Relaxed crystal structures

La2GaTe (Cmcm), relaxed in r2SCAN+rVV10:
{"group": "Cmcm", "cell": {"a": 4.613, "b": 24.48, "c": 4.402}, "sites": [["La", "4c", 0, 0.0615, 0.25], ["La", "4c", 0, 0.3281, 0.25], ["Ga", "4c", 0, 0.4654, 0.25], ["Te", "4c", 0, 0.1935, 0.25]]}

ZnGaSbTe (Pmn21), relaxed in r2SCAN+rVV10:
{"group": "Pmn2_1", "cell": {"a": 4.302, "b": 8.637, "c": 6.1}, "sites": [["Ga", "2a", 0, 0.1161, 0], ["Zn", "2a", 0, 0.6304, 0.0061], ["Sb", "2a", 0, 0.8701, 0.7472], ["Te", "2a", 0, 0.3764, 0.76]]}
